Relaxed surfaces of TaNb4Cu15S20 (R3m)

Miller indices refer to the conventional cell with roughly a = 7.8 Å, c = 47.5 Å. A slab's termination, or an adsorbate's site, needn't be the most stable one. Unless it was free, the lattice is the bulk crystal's, which may come from another functional.

A (01-15) slab (30 Cu, 8 Nb, 40 S and 2 Ta atoms), relaxed in r2SCAN with the first 25 atoms held:
80
Lattice="7.7575 0 0 3.8788 19.3939 0 0 0 25.8833" pbc="T T F"
S 7.758 1.886 11.533
S 3.879 1.99 11.532
S 3.879 5.763 11.531
S 7.758 5.875 11.53
S 7.758 9.64 11.53
S 3.879 9.752 11.534
S 3.879 13.526 11.535
S 7.758 13.629 11.533
S 7.758 17.403 11.534
S 3.879 17.507 11.532
Cu 0 -0.001 12.94
Cu 3.879 3.877 12.935
Cu 7.758 7.758 12.948
Cu 3.879 11.638 12.943
Cu 7.758 15.516 12.942
S 1.887 -0.002 14.349
S 5.87 -0.002 14.349
S 5.871 15.515 14.35
S 9.644 15.515 14.35
S 1.996 3.879 14.353
S 5.761 3.879 14.353
S 1.887 7.759 14.352
S 5.871 7.759 14.352
S 5.765 11.637 14.351
S 9.75 11.637 14.351
Cu 7.758 0.03 7.694
Cu 7.758 7.755 7.695
Cu 7.758 15.488 7.692
S 1.907 0.017 8.844
S 5.851 0.017 8.844
S 5.851 15.499 8.843
S 9.664 15.499 8.843
S 1.935 3.877 8.925
S 5.823 3.877 8.925
S 1.902 7.758 8.857
S 5.856 7.758 8.857
S 5.824 11.639 8.931
S 9.691 11.639 8.931
Nb 3.879 3.882 10.142
Nb 3.879 11.634 10.15
Nb 7.758 0.008 10.235
Cu 1.913 1.98 10.235
Cu 5.844 1.98 10.235
Cu 1.921 5.782 10.23
Cu 5.836 5.782 10.23
Ta 7.758 7.759 10.234
Cu 5.835 9.732 10.235
Cu 9.68 9.732 10.235
Cu 5.841 13.538 10.239
Cu 9.674 13.538 10.239
Nb 7.758 15.506 10.233
Cu 5.818 17.453 10.177
Cu 9.697 17.453 10.177
Cu 1.903 1.959 15.659
Cu 5.855 1.959 15.659
Ta 3.879 3.886 15.656
Cu 1.901 5.805 15.659
Cu 5.856 5.805 15.659
Nb 7.758 7.773 15.741
Cu 5.819 9.699 15.654
Cu 9.696 9.699 15.654
Nb 3.879 11.625 15.736
Cu 5.787 13.591 15.66
Cu 9.728 13.591 15.66
Nb 7.758 15.508 15.658
Cu 5.788 17.431 15.662
Cu 9.727 17.431 15.662
Nb 3.879 19.391 15.743
S 3.879 9.695 16.937
S 7.758 9.706 16.94
S 7.758 1.932 16.959
S 3.879 1.988 17.032
S 3.879 5.787 17.016
S 7.758 5.825 16.965
S 3.879 13.575 16.961
S 7.758 13.604 17.019
S 7.758 17.409 17.036
S 3.879 17.452 16.958
Cu 3.879 3.897 18.197
Cu 7.758 15.497 18.195

A (11-20) slab (45 Cu, 12 Nb, 60 S and 3 Ta atoms), relaxed in r2SCAN:
120
Lattice="13.4364 0 0 4.4788 15.8351 0 0 0 26.5449" pbc="T T F"
S 3.51 2.351 7.503
S 12.272 5.339 7.507
S 7.66 8.393 7.495
S 16.652 11.622 7.505
S 12.247 15.097 7.519
Cu 7.668 1.49 7.651
Cu 10.089 14.515 7.656
Cu 10.24 4.59 7.823
Cu 5.612 7.68 7.881
Cu 14.594 10.946 7.863
Nb 2.283 3.172 9.237
Nb 11.263 6.39 9.334
Nb 6.704 9.49 9.335
Nb 15.698 12.731 9.337
Cu 4.533 1.634 9.389
S 13.548 2.408 9.402
S 2.196 5.477 9.381
S 9.046 5.505 9.441
Cu 8.914 7.843 9.389
S 11.108 8.672 9.396
Cu 4.409 11.015 9.42
S 6.618 11.774 9.396
S 15.631 15.019 9.417
Ta 6.71 0.031 9.53
S 6.777 2.368 9.477
Cu 13.434 4.704 9.457
S 4.483 8.675 9.501
S 13.452 11.95 9.472
Cu 13.455 14.299 9.512
S 8.99 15.095 9.49
S 3.349 2.445 11.211
S 7.797 8.751 11.243
Cu 1.158 1.657 11.292
Cu 3.281 4.779 11.288
Cu 10.17 4.83 11.348
S 12.318 5.665 11.265
Cu 12.253 8.01 11.309
Cu 7.738 11.097 11.306
Cu 14.587 11.155 11.345
S 16.751 11.97 11.253
Cu 16.767 14.317 11.314
Cu 7.958 1.599 11.372
S 10.133 2.457 11.395
S 5.564 5.559 11.39
Cu 5.641 7.917 11.359
S 14.515 8.785 11.386
S 10.003 11.879 11.384
Cu 10.09 14.208 11.378
S 5.571 15.1 11.385
S 12.299 15.073 11.368
Ta 0.041 0.057 13.272
Cu 11.27 1.666 13.272
S 6.859 2.435 13.272
S 13.514 2.356 13.272
Nb 9.03 3.241 13.272
Cu 6.757 4.797 13.272
S 9.004 5.543 13.272
S 2.281 5.577 13.272
Nb 4.461 6.315 13.272
Cu 15.663 7.932 13.272
S 4.484 8.633 13.272
S 11.25 8.786 13.272
Nb 13.432 9.547 13.272
Cu 11.189 11.121 13.272
S 6.724 11.887 13.272
S 13.432 11.864 13.272
Nb 8.903 12.632 13.272
Cu 6.684 14.228 13.272
S 8.932 14.949 13.272
S 15.767 15.144 13.272
S 10.133 2.457 15.15
Cu 7.958 1.599 15.172
Cu 10.17 4.83 15.197
S 5.564 5.559 15.155
Cu 5.641 7.917 15.185
Cu 12.253 8.01 15.236
S 14.515 8.785 15.159
Cu 7.738 11.097 15.239
Cu 14.587 11.155 15.2
S 10.003 11.879 15.161
Cu 10.09 14.208 15.167
Cu 16.767 14.317 15.231
S 5.571 15.1 15.16
S 12.299 15.073 15.176
Cu 1.158 1.657 15.253
S 3.349 2.445 15.334
Cu 3.281 4.779 15.257
S 12.318 5.665 15.28
S 7.797 8.751 15.301
S 16.751 11.97 15.292
Ta 6.71 0.031 17.015
S 4.483 8.675 17.044
Cu 13.455 14.299 17.032
S 6.777 2.368 17.068
S 13.548 2.408 17.143
Cu 13.434 4.704 17.088
S 9.046 5.505 17.104
S 11.108 8.672 17.149
Cu 4.409 11.015 17.125
S 6.618 11.774 17.149
S 13.452 11.95 17.073
S 15.631 15.019 17.128
S 8.99 15.095 17.055
Cu 4.533 1.634 17.155
S 2.196 5.477 17.164
Nb 11.263 6.39 17.211
Cu 8.914 7.843 17.156
Nb 6.704 9.49 17.21
Nb 15.698 12.731 17.208
Nb 2.283 3.172 17.308
Cu 10.24 4.59 18.722
Cu 5.612 7.68 18.664
Cu 14.594 10.946 18.682
Cu 7.668 1.49 18.894
Cu 10.089 14.515 18.889
S 3.51 2.351 19.042
S 12.272 5.339 19.038
S 7.66 8.393 19.05
S 16.652 11.622 19.04
S 12.247 15.097 19.026

A (01-15) slab (30 Cu, 8 Nb, 40 S and 2 Ta atoms), relaxed in r2SCAN with the first 40 atoms held:
80
Lattice="7.7575 0 0 3.8788 19.3939 0 0 0 24.4702" pbc="T T F"
S 7.758 1.886 10.119
S 3.879 1.99 10.119
S 3.879 5.763 10.118
S 7.758 5.875 10.117
S 7.758 9.64 10.117
S 3.879 9.752 10.121
S 3.879 13.526 10.122
S 7.758 13.629 10.12
S 7.758 17.403 10.12
S 3.879 17.507 10.119
Cu 0 -0.001 11.527
Cu 3.879 3.877 11.522
Cu 7.758 7.758 11.535
Cu 3.879 11.638 11.53
Cu 7.758 15.516 11.529
S 1.887 -0.002 12.935
S 5.87 -0.002 12.935
S 1.996 3.879 12.94
S 5.761 3.879 12.94
S 1.887 7.759 12.938
S 5.871 7.759 12.938
S 5.765 11.637 12.938
S 9.75 11.637 12.938
S 5.871 15.515 12.937
S 9.644 15.515 12.937
Cu 1.936 1.934 14.27
Cu 5.822 1.934 14.27
Ta 3.879 3.879 14.271
Cu 1.935 5.823 14.271
Cu 5.822 5.823 14.271
Nb 7.758 7.761 14.273
Cu 1.939 9.699 14.273
Cu 5.818 9.699 14.273
Nb 3.879 11.637 14.272
Cu 5.818 13.576 14.271
Cu 9.697 13.576 14.271
Nb 7.758 15.515 14.271
Cu 5.819 17.453 14.271
Cu 9.696 17.453 14.271
Nb 3.879 19.391 14.269
S 1.94 -0.001 7.54
S 5.818 -0.001 7.54
S 1.939 3.876 7.538
S 5.818 3.876 7.538
S 1.923 7.758 7.53
S 5.835 7.758 7.53
S 5.818 11.639 7.541
S 9.697 11.639 7.541
S 5.818 15.516 7.542
S 9.697 15.516 7.542
Nb 0 -0.001 8.734
Nb 3.879 3.876 8.733
Ta 7.758 7.758 8.743
Nb 3.879 11.64 8.737
Nb 7.758 15.516 8.736
Cu 1.939 1.938 8.804
Cu 5.819 1.938 8.804
Cu 1.944 5.814 8.796
Cu 5.813 5.814 8.796
Cu 1.945 9.7 8.798
Cu 5.812 9.7 8.798
Cu 5.818 13.578 8.806
Cu 9.697 13.578 8.806
Cu 5.818 17.455 8.805
Cu 9.697 17.455 8.805
S 7.758 1.9 15.674
S 3.879 1.976 15.661
S 3.879 5.781 15.662
S 7.758 5.858 15.678
S 3.879 9.733 15.675
S 7.758 9.664 15.675
S 3.879 13.541 15.673
S 7.758 13.611 15.673
S 7.758 17.419 15.673
S 3.879 17.488 15.671
Cu 3.879 3.878 16.826
Cu 7.758 7.762 16.832
Cu 3.879 11.638 16.828
Cu 7.758 15.515 16.827
Cu 3.879 19.389 16.828

A (01-18) slab (45 Cu, 12 Nb, 60 S and 3 Ta atoms), relaxed in r2SCAN with the first 60 atoms held:
120
Lattice="7.7575 0 0 0 23.9103 0 0 0 30.0091" pbc="T T F"
S 3.879 0.269 11.854
S 0 0.376 11.883
Nb 3.879 6.293 11.907
Cu 0 18.247 11.899
Cu 1.94 8.18 12.351
Cu 5.818 8.18 12.351
S 1.992 14.148 12.385
S 5.766 14.148 12.385
S 0 4.05 12.75
S 3.879 4.151 12.772
Nb 0 10.067 12.795
Cu 3.879 22.022 12.802
Cu 1.939 11.954 13.24
Cu 5.819 11.954 13.24
S 1.883 17.924 13.279
S 5.875 17.924 13.279
S 3.879 7.823 13.638
Cu 0 1.889 13.687
S 0 7.925 13.661
Nb 3.879 13.841 13.683
Cu 1.943 15.726 14.128
Cu 5.815 15.726 14.128
S 1.992 21.701 14.168
S 5.765 21.701 14.168
S 0 11.598 14.526
S 3.879 11.699 14.549
Cu 3.879 5.664 14.575
Ta 0 17.618 14.575
Cu 1.944 19.51 15.021
Cu 5.814 19.51 15.021
S 1.887 1.565 15.057
S 5.871 1.565 15.057
S 3.879 15.371 15.415
S 0 15.48 15.439
Cu 0 9.438 15.464
Nb 3.879 21.396 15.468
S 1.992 5.339 15.946
S 5.765 5.339 15.946
Cu 1.939 23.283 15.912
Cu 5.818 23.283 15.912
Cu 3.879 13.214 16.349
S 0 19.145 16.303
S 3.879 19.253 16.332
Nb 0 1.259 16.356
Cu 1.939 3.147 16.8
Cu 5.818 3.147 16.8
S 1.887 9.114 16.834
S 5.87 9.114 16.834
Nb 3.879 5.034 17.244
S 3.879 22.926 17.199
S 0 23.027 17.221
Cu 0 16.988 17.251
Cu 1.94 6.921 17.689
Cu 5.818 6.921 17.689
S 1.996 12.89 17.729
S 5.761 12.89 17.729
S 0 2.79 18.087
S 3.879 2.891 18.11
Nb 0 8.807 18.132
Cu 3.879 20.766 18.136
Cu 3.879 23.139 7.699
S 2.016 18.995 8.088
S 5.741 18.995 8.088
S 1.982 22.888 8.84
S 5.775 22.888 8.84
S 3.879 15.757 9.249
Cu 2.109 17.044 9.236
Cu 5.648 17.044 9.236
Nb 0 18.782 9.179
Cu 3.879 6.847 9.431
Cu 1.989 20.622 9.717
Cu 5.769 20.622 9.717
S 1.943 2.797 9.779
S 5.815 2.797 9.779
S 0 16.68 10.175
Ta 3.879 22.589 10.183
Cu 0 10.731 10.34
Cu 1.956 0.63 10.594
Cu 5.802 0.63 10.594
S 1.973 6.592 10.568
S 5.785 6.592 10.568
S 0 20.357 10.92
Nb 0 2.518 10.962
S 3.879 20.473 11.067
Cu 3.879 14.768 11.171
Cu 1.969 4.352 11.484
Cu 5.789 4.352 11.484
S 1.907 10.392 11.456
S 5.85 10.392 11.456
Cu 1.91 10.725 18.563
Cu 5.848 10.725 18.563
S 1.868 16.658 18.631
S 5.89 16.658 18.631
S 0 6.644 18.914
Cu 0 0.598 19.034
S 3.879 6.571 19.022
Ta 3.879 12.607 19.001
Cu 1.89 14.462 19.455
Cu 5.867 14.462 19.455
S 2.009 20.484 19.486
S 5.748 20.484 19.486
Cu 3.879 4.446 19.716
S 0 10.384 19.788
S 3.879 10.439 19.907
Nb 0 16.379 19.998
Cu 1.947 18.294 20.324
Cu 5.811 18.294 20.324
S 1.823 0.396 20.403
S 5.934 0.396 20.403
S 0 14.194 20.748
S 3.879 14.143 20.76
Nb 3.879 20.189 20.853
Cu 1.92 22.134 21.144
Cu 5.838 22.134 21.144
Cu 3.879 12.036 21.477
S 0 18.02 21.573
S 3.879 18.031 21.589
Nb 0 0.109 21.713
S 0 21.895 22.416
S 3.879 21.86 22.426

A (0001) slab (15 Cu, 4 Nb, 20 S and 1 Ta atoms), relaxed in r2SCAN with the first 12 atoms held:
40
Lattice="7.7575 0 0 -3.8788 6.7182 0 0 0 29.1529" pbc="T T F"
Nb 0 4.479 12.197
Cu 0 2.24 13.78
Cu -1.939 5.598 13.78
Cu 1.939 5.598 13.78
S 0 4.479 14.508
S 1.887 1.089 14.592
S 5.87 1.089 14.592
S 3.879 4.539 14.592
Nb 0 0 15.362
Cu 1.936 1.118 16.944
Cu 5.822 1.118 16.944
Cu 3.879 4.483 16.944
S 0 0 7.217
Cu 1.806 1.043 7.816
Cu 5.951 1.043 7.816
Cu 3.879 4.633 7.816
S 3.879 0.055 8.271
S 1.987 3.332 8.271
S 5.771 3.332 8.271
Nb 3.879 2.239 9.032
Cu 3.879 0 10.623
Cu -1.94 3.359 10.623
Cu 1.94 3.359 10.623
S 3.879 2.239 11.354
S 0 2.299 11.433
S -1.887 5.569 11.433
S 1.887 5.569 11.433
S 0 0 17.678
S 3.879 0.07 17.759
S 2 3.324 17.759
S 5.757 3.324 17.759
Ta 3.879 2.239 18.543
Cu -1.88 3.393 20.095
Cu 1.88 3.393 20.095
Cu 0 6.65 20.095
S 3.879 2.239 20.84
S 0 2.372 20.95
S -1.825 5.532 20.95
S 1.825 5.532 20.95
Nb 0 4.479 21.765
